Relaxed point defects in LiHg2AlTe4 (Pmn21)

Each is one defect in a periodic cell, named by the atoms that it adds and removes. Nearby atoms may have rearranged, and its site needn't be the most stable one. Unless it was free, the lattice is the bulk crystal's, which may come from another functional.

One Hg vacancy (Al8Hg15Li8Te32), relaxed in r2SCAN+rVV10:
63
Lattice="9.0638 7.6734 -7.3725 18.1275 0 0 -9.0638 -7.6734 -7.3725" pbc="T T T"
Hg 7.256 2.748 -11.43
Hg 15.36 2.997 -11.296
Al 9.06 -1.353 -11.088
Li 13.703 -1.311 -11.071
Hg 11.294 2.436 -11.061
Al 0.376 -1.383 -10.997
Li 4.507 -1.118 -11.009
Te 6.827 -2.474 -10.298
Te -1.979 -2.328 -10.253
Te 2.445 -2.72 -10.203
Te 11.285 -2.401 -10.216
Te 19.016 1.096 -10.129
Te 8.996 1.077 -10.046
Te 13.648 1.213 -10.011
Te 3.69 1.334 -9.971
Hg 20.385 5.264 -7.676
Li 0.05 -6.461 -7.467
Hg 6.76 -2.431 -7.476
Al 4.563 -6.391 -7.382
Al -4.618 -6.269 -7.394
Hg 11.244 -2.745 -7.425
Hg 2.27 -2.581 -7.383
Hg -2.358 -2.433 -7.434
Li 18.224 1.185 -7.449
Al 4.183 1.275 -7.352
Al 13.616 1.319 -7.369
Hg 11.371 5.206 -7.414
Li 8.996 1.274 -7.285
Hg 6.779 5.109 -7.34
Hg 15.814 5.145 -7.27
Li 9.266 -6.404 -7.196
Te -2.279 -5.196 -6.747
Te 6.532 2.379 -6.686
Te 6.77 -5.182 -6.594
Te 15.863 2.419 -6.586
Te 11.403 2.472 -6.602
Te 2.344 -5.284 -6.526
Te 13.513 -1.118 -6.454
Te 4.481 -1.138 -6.365
Te 20.294 2.611 -6.429
Te 22.634 6.524 -6.421
Te 13.587 6.628 -6.397
Te 0 -1.288 -6.293
Te 9.054 -1.262 -6.342
Te 18.138 6.433 -6.318
Te 11.509 -5.19 -6.217
Te 9.085 6.371 -6.247
Hg 6.834 2.655 -3.854
Hg 11.385 2.296 -3.789
Li 13.443 -1.401 -3.706
Al 0.004 -1.319 -3.672
Al 9.112 -1.337 -3.715
Hg 15.897 2.456 -3.742
Li 4.475 -1.104 -3.624
Hg 20.302 2.55 -3.637
Te 11.155 -2.726 -3.015
Te 2.208 -2.504 -2.871
Te -2.227 -2.458 -2.845
Te 6.821 -2.268 -2.763
Te 9.023 1.13 -2.822
Te 13.665 1.108 -2.629
Te 18.115 1.086 -2.604
Te 4.556 1.417 -2.636
